Relaxed surfaces of Ti3C2Ga2 (R-3m)

Miller indices refer to the conventional cell with roughly a = 3.1 Å, c = 34.4 Å. A slab's termination, or an adsorbate's site, needn't be the most stable one. Unless it was free, the lattice is the bulk crystal's, which may come from another functional.

A (0001) slab (2 C, 2 Ga and 3 Ti atoms), relaxed in r2SCAN with the first 3 atoms held:
7
Lattice="3.0775 0 0 -1.5388 2.6652 0 0 0 23.8602" pbc="T T F"
C 1.539 0.888 10.633
Ti 0 0 11.93
C 0 1.777 13.227
Ga 0 0 7.401
Ti 0 1.777 9.556
Ti 1.539 0.888 14.304
Ga 0 0 16.459
